Relaxed structures from a DFT study of P on Ga's site at the As core of the 90° Shockley partial in GaAs (F-43m)

They can include metastable forms and reference structures, such as a clean host or a free molecule. Learned potentials proposed many of the starting structures, and made any amorphous part.

The defect in the dipole's cell (As288Ga287P), relaxed in r2SCAN:
576
Lattice="19.6274 -19.6999 0.0151 21.968 19.6999 -0.0305 0 0 16.0337" pbc="T T T"
As 17.962 -10.263 0.004
As 24.876 -10.236 0.001
Ga 20.286 -9.44 0.004
As 20.321 -6.983 0.009
As 27.192 -6.998 0.007
Ga 22.638 -6.154 0.008
Ga 29.495 -6.229 0.02
Ga 8.6 -6.12 0.007
As 29.534 -3.785 0.04
As 8.508 -3.663 0.008
As 22.753 -3.696 0.014
Ga 18.194 -2.875 0.005
Ga 25.066 -2.861 0.013
As 18.533 -0.431 0.006
As 25.338 -0.407 0.02
Ga 20.852 0.42 -0.004
Ga 27.646 0.44 0.006
As 35.451 2.733 0.027
As 21.133 2.869 0.004
As 28.088 2.868 0.026
As 14.359 2.997 -0.008
Ga 16.642 3.743 0.002
Ga 23.46 3.709 0.01
As 30.567 6.11 0.028
As 16.711 6.178 0.001
As 23.576 6.165 0
Ga 19.002 6.99 -0.006
Ga 25.901 6.988 0.008
As 19.023 9.438 -0.014
As 25.942 9.446 -0.009
Ga 14.435 10.189 0.017
Ga 21.318 10.266 -0.019
Ga 28.269 10.266 -0.001
As 28.248 12.729 -0.019
Ga 31.828 -3.063 0.128
As 3.454 -0.412 0.06
Ga 7.913 0.399 0.05
Ga 30.487 3.633 0.083
As 14.41 12.624 0.051
Ga 13.892 0.614 0.273
As 32.199 -0.656 0.419
P 36.199 0.655 0.854
Ga 11.646 0.606 1.304
As 34.441 -0.513 1.682
As 12.246 -3.574 1.848
Ga 12.182 -6.057 1.936
Ga 35.078 -2.947 1.906
Ga 39.331 0.427 1.946
As 10.969 2.929 1.894
Ga 8.707 7.016 1.944
As 16.999 -16.823 1.998
Ga 19.3 -15.979 2.004
As 19.171 -13.531 2.004
As 26.049 -13.502 1.986
Ga 14.464 -12.755 2.009
Ga 21.479 -12.712 2.004
As 14.462 -10.272 2.001
As 21.439 -10.259 2.006
As 28.311 -10.252 1.989
Ga 30.622 -9.503 2
Ga 9.817 -9.403 2.014
Ga 16.799 -9.439 2.011
Ga 23.741 -9.431 2.009
As 30.614 -7.074 2.009
As 16.84 -6.972 2.018
As 23.766 -6.98 2.012
As 9.833 -6.908 2.005
Ga 19.177 -6.157 2.016
Ga 26.07 -6.173 2.01
As 5.029 -3.666 2.01
As 19.302 -3.698 2.027
As 26.151 -3.719 2.015
Ga 21.637 -2.861 2.021
Ga 28.449 -2.923 2.027
Ga 14.69 -2.814 1.981
As 28.69 -0.466 1.992
As 21.914 -0.409 2.032
Ga 17.507 0.403 2.042
Ga 24.238 0.441 2.022
As 4.242 2.875 1.99
As 17.715 2.86 2.007
As 24.6 2.884 2.022
Ga 34.11 3.552 2.024
Ga 20.016 3.694 2.013
Ga 26.962 3.702 2.042
Ga 6.497 3.757 1.955
Ga 13.211 3.818 1.969
As 34.092 6.055 1.977
As 13.27 6.237 1.999
As 20.127 6.15 1.999
As 27.067 6.163 2.018
Ga 15.577 6.973 2.006
Ga 22.432 6.988 2.004
Ga 29.418 6.956 2.039
As 15.587 9.408 2.013
As 22.472 9.447 1.989
As 29.456 9.439 2.006
Ga 17.867 10.251 1.983
Ga 24.785 10.277 1.994
As 17.827 12.706 1.957
As 24.763 12.737 1.979
Ga 20.115 13.527 1.967
Ga 27.082 13.573 1.987
As 20.007 15.988 1.95
Ga 22.296 16.813 1.95
As 22.001 19.27 1.959
Ga 32.899 -6.281 2.082
Ga 7.352 -2.792 2.053
As 15.214 -0.404 2.065
Ga 4.656 0.428 2.051
As 31.673 2.73 2.086
As 32.849 -3.84 2.171
As 7.037 -0.338 2.195
Ga 30.987 0.326 2.323
As 11.758 -0.364 3.635
Ga 35.881 0.494 3.793
As 36.23 -3.726 3.93
Ga 11.197 -2.754 3.909
As 38.188 -0.427 3.91
Ga 9.858 3.803 3.923
As 9.847 6.235 3.941
As 20.448 -16.82 4.007
Ga 22.74 -15.99 4.014
As 15.687 -13.529 4.005
As 22.621 -13.541 4.009
Ga 18.01 -12.708 4.008
Ga 24.913 -12.718 4.005
As 10.981 -10.27 4.014
As 17.977 -10.253 4.01
As 24.867 -10.272 4.009
Ga 27.163 -9.475 3.999
Ga 13.304 -9.392 3.998
Ga 20.296 -9.436 4.012
As 20.332 -6.981 4.015
As 27.159 -7.042 4.011
As 13.326 -6.903 3.978
Ga 29.467 -6.329 4.011
Ga 22.644 -6.15 4.016
Ga 15.684 -6.113 4.022
Ga 8.678 -6.005 4.016
As 29.453 -3.915 4.005
As 22.761 -3.696 4.021
As 15.781 -3.647 4.035
As 8.705 -3.497 4.022
Ga 3.792 -2.875 4.001
Ga 18.165 -2.854 4.032
Ga 25.072 -2.87 4.021
As 3.459 -0.419 4.005
As 25.335 -0.417 4.023
Ga 1.15 0.429 3.982
Ga 27.638 0.403 3.982
As 28.134 2.832 4.041
As 14.282 2.867 3.958
As 21.142 2.872 4.023
As 35.437 2.891 3.985
As 7.574 3 3.986
Ga 16.579 3.672 4.004
Ga 23.468 3.713 4.027
Ga 37.775 3.72 3.96
As 16.683 6.126 4.005
As 23.587 6.174 4.011
Ga 32.931 6.936 3.996
Ga 12.138 7.018 4.002
Ga 18.978 6.96 3.997
Ga 25.914 7.003 4.017
As 12.132 9.446 4.008
As 19.011 9.415 3.98
As 25.965 9.471 4
Ga 14.442 10.195 4.016
Ga 21.307 10.253 3.989
Ga 28.298 10.308 4.002
As 14.43 12.627 4.038
As 21.275 12.71 3.972
As 28.307 12.791 3.988
Ga 16.687 13.51 3.962
Ga 23.576 13.535 3.978
As 23.463 15.988 3.962
Ga 18.864 16.814 3.954
As 18.511 -0.411 4.1
Ga 14.057 0.392 4.051
Ga 20.852 0.421 4.072
Ga 30.563 3.592 4.096
As 30.59 6.085 4.052
Ga 31.668 -3.048 4.188
Ga 8.074 0.611 4.283
As 31.159 -0.646 4.675
Ga 10.311 0.598 5.328
As 28.904 -0.605 5.814
As 34.835 -0.465 5.761
Ga 35.093 -2.931 5.934
Ga 39.325 0.435 5.925
As 10.938 2.923 5.905
As 16.974 -16.818 5.999
Ga 19.284 -15.987 6.01
As 19.169 -13.533 6.015
As 26.045 -13.5 6.025
Ga 14.512 -12.697 6.01
Ga 21.477 -12.716 6.017
As 21.438 -10.261 6.018
As 28.311 -10.255 6.004
As 14.49 -10.231 5.999
Ga 30.613 -9.477 6.029
Ga 9.816 -9.396 6.019
Ga 16.822 -9.42 6.014
Ga 23.74 -9.436 6.013
As 16.862 -6.962 6.012
As 23.765 -6.986 6.021
As 30.608 -7.046 6.036
As 9.83 -6.905 6.02
Ga 26.07 -6.191 6.02
Ga 12.178 -6.055 6.003
Ga 19.197 -6.149 6.021
As 5.002 -3.694 6.001
As 19.329 -3.695 6.023
As 26.142 -3.744 6.028
As 12.231 -3.568 6.004
Ga 28.442 -3.007 5.997
Ga 21.667 -2.859 6.034
Ga 7.312 -2.814 6.006
Ga 4.478 0.418 6.048
As 4.235 2.88 6.009
As 17.689 2.859 6.018
As 24.622 2.887 6.031
Ga 13.229 3.713 5.972
Ga 20.002 3.689 6.016
Ga 26.98 3.697 6.024
Ga 34.234 3.7 6.026
Ga 6.501 3.76 6.017
As 20.117 6.149 6.006
As 13.254 6.163 5.992
As 27.075 6.161 6.021
As 34.157 6.159 5.997
Ga 15.555 6.948 6.005
Ga 8.711 7.006 5.963
Ga 22.425 6.984 6.008
Ga 29.42 6.968 6.033
As 15.58 9.388 6.011
As 22.465 9.442 5.996
As 29.456 9.448 6.009
Ga 17.869 10.222 5.98
Ga 24.778 10.268 5.999
As 17.845 12.671 5.951
As 24.751 12.725 5.985
Ga 20.124 13.525 5.975
Ga 27.067 13.553 5.984
As 20.024 15.982 5.953
Ga 22.303 16.826 5.966
As 22.025 19.289 5.959
Ga 32.91 -6.298 6.053
As 32.888 -3.866 6.1
Ga 14.644 -2.785 6.062
As 6.756 -0.402 6.089
As 22.009 -0.413 6.055
Ga 17.321 0.414 6.093
Ga 24.34 0.438 6.062
As 31.914 2.822 6.105
As 14.928 -0.335 6.206
Ga 32.607 0.442 6.294
As 10.196 -0.39 7.639
Ga 35.97 0.39 7.742
As 36.258 -3.815 7.904
Ga 10.817 -2.778 7.911
As 38.257 -0.438 7.92
Ga 9.872 3.772 7.926
As 20.433 -16.82 8.021
Ga 22.726 -15.99 8.023
As 15.685 -13.529 8.014
As 22.627 -13.533 8.023
Ga 18.006 -12.705 8.021
Ga 24.91 -12.672 8.017
As 10.984 -10.25 8.028
As 17.977 -10.246 8.022
As 24.883 -10.228 8.019
Ga 13.318 -9.413 8.008
Ga 20.299 -9.428 8.024
Ga 27.188 -9.427 8.008
As 20.339 -6.969 8.029
As 27.211 -6.978 8.024
As 13.36 -6.942 7.987
Ga 29.515 -6.19 8.04
Ga 8.599 -6.121 8.028
Ga 15.711 -6.138 8.019
Ga 22.659 -6.142 8.031
As 8.505 -3.663 8.03
As 15.84 -3.683 8.017
As 22.793 -3.682 8.039
As 29.575 -3.731 8.037
Ga 3.815 -2.863 8.02
Ga 18.202 -2.867 8.03
Ga 25.121 -2.852 8.042
As 18.548 -0.424 8.034
As 25.584 -0.414 8.001
Ga 1.128 0.424 8.04
Ga 20.875 0.422 8.033
Ga 28.011 0.412 8.026
As 35.452 2.818 7.986
As 7.628 2.88 7.997
As 21.137 2.874 8.023
As 28.201 2.862 8.006
As 14.355 2.997 8.009
Ga 16.636 3.747 8.019
Ga 23.465 3.713 8.024
Ga 37.758 3.713 7.983
As 30.607 6.106 8.028
As 9.839 6.207 7.963
As 16.708 6.181 8.015
As 23.576 6.169 8.017
Ga 12.135 6.985 7.994
Ga 18.998 6.993 8.007
Ga 25.905 6.986 8.018
Ga 32.94 6.964 8.004
As 12.13 9.418 8.007
As 19.022 9.439 7.994
As 25.943 9.446 8.008
Ga 14.437 10.179 8.014
Ga 21.317 10.267 7.998
Ga 28.269 10.269 8.011
As 14.425 12.609 8.028
As 21.283 12.721 7.985
As 28.245 12.731 7.998
Ga 16.702 13.446 7.953
Ga 23.584 13.548 7.989
As 23.478 16.003 7.977
Ga 18.867 16.795 7.952
As 3.461 -0.412 8.091
Ga 7.905 0.398 8.074
Ga 30.601 3.618 8.074
Ga 31.896 -3.041 8.157
Ga 13.884 0.614 8.29
As 32.512 -0.646 8.531
Ga 11.641 0.606 9.322
As 34.781 -0.667 9.571
As 12.244 -3.573 9.868
Ga 35.143 -3.078 9.92
As 10.967 2.928 9.912
As 16.973 -16.819 10.013
Ga 19.28 -15.982 10.024
As 19.17 -13.53 10.024
As 26.047 -13.5 10.006
Ga 14.473 -12.738 10.017
Ga 21.479 -12.708 10.025
As 14.472 -10.259 10.019
As 21.448 -10.252 10.026
As 28.306 -10.248 10.01
Ga 30.611 -9.489 10.024
Ga 9.822 -9.404 10.044
Ga 16.807 -9.43 10.028
Ga 23.752 -9.418 10.028
As 30.605 -7.056 10.039
As 16.85 -6.963 10.036
As 23.793 -6.964 10.032
As 9.834 -6.908 10.029
Ga 12.182 -6.056 9.958
Ga 19.19 -6.148 10.034
Ga 26.101 -6.145 10.031
As 5.022 -3.666 10.035
As 19.325 -3.689 10.044
As 26.223 -3.685 10.044
Ga 21.667 -2.85 10.038
Ga 14.688 -2.813 9.999
As 22.014 -0.404 10.031
Ga 24.389 0.427 10.007
Ga 39.268 0.429 9.963
As 4.239 2.875 10.012
As 17.713 2.866 10.023
As 24.631 2.881 10.016
Ga 34.158 3.584 9.994
Ga 20.013 3.703 10.026
Ga 26.993 3.683 10.018
Ga 6.494 3.758 9.976
Ga 13.209 3.816 9.986
As 34.111 6.077 9.994
As 13.268 6.235 10.016
As 20.122 6.16 10.016
As 27.082 6.151 10.014
Ga 8.704 7.018 9.964
Ga 15.574 6.974 10.02
Ga 22.429 6.994 10.019
Ga 29.428 6.962 10.029
As 15.584 9.406 10.022
As 29.459 9.443 10.013
As 22.467 9.453 10.009
Ga 17.871 10.231 10
Ga 24.781 10.279 10.01
As 17.837 12.675 9.978
As 24.757 12.74 10
Ga 20.116 13.522 9.987
Ga 27.077 13.573 10.007
As 20.009 15.975 9.967
Ga 22.285 16.819 9.976
As 21.955 19.276 9.988
Ga 32.916 -6.355 10.067
As 32.911 -3.945 10.14
Ga 28.54 -2.883 10.062
Ga 7.346 -2.793 10.076
As 15.21 -0.402 10.079
As 28.999 -0.44 10.122
Ga 4.642 0.426 10.087
Ga 17.5 0.409 10.055
As 31.732 2.814 10.132
As 7.027 -0.339 10.221
Ga 31.357 0.391 10.378
As 11.757 -0.365 11.65
Ga 35.639 0.301 11.765
Ga 11.196 -2.754 11.928
As 38.048 -0.447 11.883
As 35.401 2.764 11.949
Ga 9.858 3.802 11.939
As 20.44 -16.82 12.024
Ga 22.735 -15.988 12.032
As 15.661 -13.556 12.017
As 22.624 -13.536 12.028
Ga 17.99 -12.724 12.025
Ga 24.917 -12.706 12.024
As 10.987 -10.295 12.044
As 17.971 -10.265 12.026
As 24.881 -10.254 12.028
Ga 13.302 -9.402 12.019
Ga 20.293 -9.439 12.029
Ga 27.178 -9.443 12.02
As 20.34 -6.981 12.031
As 27.194 -6.998 12.037
As 13.326 -6.911 11.997
Ga 29.497 -6.235 12.049
Ga 15.683 -6.117 12.038
Ga 22.656 -6.142 12.033
Ga 8.677 -6.006 12.036
As 36.242 -3.799 11.966
As 22.793 -3.686 12.036
As 15.782 -3.649 12.049
As 8.704 -3.498 12.04
Ga 3.779 -2.873 12.027
Ga 18.166 -2.853 12.039
Ga 25.115 -2.852 12.044
As 3.42 -0.419 12.038
As 25.452 -0.404 12.046
Ga 1.092 0.421 12.018
Ga 20.87 0.421 12.047
As 14.283 2.867 11.974
As 21.148 2.874 12.024
As 7.575 2.998 12.003
Ga 16.578 3.679 12.02
Ga 23.478 3.709 12.022
Ga 37.715 3.689 11.969
As 16.68 6.133 12.024
As 9.845 6.233 11.957
As 23.59 6.171 12.016
Ga 32.944 6.898 12.027
Ga 12.136 7.014 12.017
Ga 18.976 6.964 12.02
Ga 25.918 6.996 12.016
As 12.129 9.44 12.021
As 19.006 9.418 12.01
As 25.966 9.465 12.008
Ga 14.443 10.176 12.034
Ga 21.302 10.257 12.013
Ga 28.298 10.305 12.014
As 21.265 12.716 12.001
As 28.307 12.788 12.003
Ga 16.692 13.462 11.986
Ga 23.566 13.539 12
As 23.446 15.995 11.99
Ga 18.844 16.809 11.957
As 29.539 -3.79 12.072
As 18.523 -0.409 12.096
Ga 14.055 0.393 12.066
Ga 27.794 0.433 12.068
As 28.119 2.874 12.054
Ga 30.501 3.662 12.1
As 30.58 6.128 12.058
As 14.43 12.597 12.054
Ga 31.836 -3.112 12.168
Ga 8.076 0.609 12.301
As 32.281 -0.719 12.45
Ga 10.314 0.599 13.343
As 34.422 -0.493 13.677
Ga 35.039 -2.882 13.88
Ga 39.168 0.457 13.885
As 10.941 2.923 13.921
As 16.952 -16.8 14.002
Ga 19.28 -15.991 14.022
As 19.16 -13.538 14.03
As 26.044 -13.501 14.04
Ga 14.454 -12.774 14.021
Ga 21.473 -12.715 14.033
As 14.461 -10.288 14.017
As 21.44 -10.259 14.034
As 28.307 -10.26 14.02
Ga 16.798 -9.453 14.028
Ga 30.606 -9.487 14.038
Ga 9.818 -9.406 14.037
Ga 23.744 -9.425 14.029
As 16.848 -6.987 14.026
As 23.777 -6.971 14.039
As 9.831 -6.912 14.037
Ga 19.184 -6.164 14.031
Ga 26.085 -6.155 14.041
Ga 12.177 -6.06 14.019
As 5.002 -3.698 14.017
As 19.318 -3.706 14.03
As 12.233 -3.572 14.019
Ga 21.655 -2.866 14.033
Ga 7.311 -2.813 14.021
As 21.98 -0.418 14.038
Ga 24.296 0.441 14.027
As 4.237 2.879 14.022
As 17.693 2.859 14.03
As 24.602 2.888 14.038
Ga 34.096 3.413 13.971
Ga 13.232 3.712 13.988
Ga 20.008 3.686 14.026
Ga 26.949 3.718 14.048
Ga 6.501 3.759 14.031
As 34.112 5.972 14.034
As 20.12 6.147 14.023
As 13.256 6.161 14.006
As 27.062 6.175 14.034
Ga 8.709 7.002 13.978
Ga 15.555 6.952 14.029
Ga 22.429 6.978 14.021
As 15.575 9.393 14.042
As 22.466 9.438 14.012
As 29.452 9.454 14.027
Ga 17.864 10.226 14.015
Ga 24.78 10.261 14.012
As 17.829 12.676 13.999
As 24.751 12.72 13.999
Ga 20.105 13.537 14.003
Ga 27.067 13.549 14
As 19.987 16.006 13.986
Ga 22.272 16.832 13.993
As 21.91 19.29 13.997
As 30.603 -7.06 14.052
Ga 32.911 -6.35 14.082
As 26.188 -3.699 14.056
Ga 28.495 -2.893 14.075
Ga 14.645 -2.786 14.074
As 6.755 -0.403 14.103
As 28.823 -0.446 14.122
Ga 4.477 0.417 14.059
Ga 17.325 0.414 14.094
As 31.655 2.752 14.12
Ga 29.407 6.979 14.052
As 32.896 -3.945 14.154
As 14.931 -0.336 14.217
Ga 31.178 0.333 14.322
As 10.204 -0.389 15.651
As 36.164 -3.738 15.916
Ga 10.82 -2.778 15.925
Ga 9.874 3.772 15.941
As 20.436 -16.82 16.029
Ga 22.729 -15.992 16.034
As 15.66 -13.552 16.032
As 22.624 -13.537 16.036
Ga 17.993 -12.722 16.037
Ga 24.907 -12.678 16.032
As 10.978 -10.288 16.039
Ga 13.306 -9.435 16.021
Ga 27.178 -9.441 16.024
As 13.354 -6.959 16.001
Ga 15.703 -6.15 16.031
As 15.833 -3.693 16.03
Ga 3.815 -2.863 16.03
As 38.131 -0.403 15.974
Ga 1.118 0.425 16.029
As 7.631 2.88 16.011
Ga 37.777 3.698 16.011
As 9.841 6.206 15.977
Ga 32.92 6.911 16.008
Ga 12.139 6.981 16.007
As 12.133 9.413 16.015
As 21.281 12.723 16
Ga 16.667 13.502 15.983
Ga 23.584 13.544 16.002
As 23.477 16 15.985
Ga 18.794 16.77 15.999
